Relaxed surfaces of TeSc4O4Ge2 (I4/mmm)

Miller indices refer to the conventional cell with roughly a = 3.7 Å, c = 25.4 Å. A slab's termination, or an adsorbate's site, needn't be the most stable one. Unless it was free, the lattice is the bulk crystal's, which may come from another functional.

A (001) slab (4 Ge, 8 O, 8 Sc and 2 Te atoms), relaxed in r2SCAN:
22
Lattice="5.2447 0 0 0 5.2447 0 0 0 27.6155" pbc="T T F"
Te 0 0 7.566
Sc 2.622 0 9.441
Sc 0 2.622 9.441
O 1.335 1.335 10.407
O 3.91 1.335 10.407
O 1.335 3.91 10.407
O 3.91 3.91 10.407
Sc 0 0 11.306
Sc 2.622 2.622 11.405
Ge 1.304 1.311 13.808
Ge 3.941 1.311 13.808
Ge 1.304 3.934 13.808
Ge 3.941 3.934 13.808
Sc 2.622 0 16.211
Sc 0 2.622 16.31
O 1.335 1.287 17.209
O 3.91 1.287 17.209
O 1.335 3.957 17.209
O 3.91 3.957 17.209
Sc 0 0 18.175
Sc 2.622 2.622 18.174
Te 0 2.622 20.049

A (001) slab (2 Ge, 4 O, 4 Sc and 1 Te atoms), relaxed in r2SCAN with the first 4 atoms held:
11
Lattice="3.7085 0 0 0 3.7085 0 0 0 25.1599" pbc="T T F"
O 1.854 0 10.857
O 0 1.854 10.857
Sc 0 0 11.836
Te 1.854 1.854 13.808
Ge 1.854 0 7.379
Ge 0 1.854 7.379
Sc 1.854 1.854 9.899
Sc 0 0 15.613
O 1.854 0 16.7
O 0 1.854 16.7
Sc 1.854 1.854 17.486
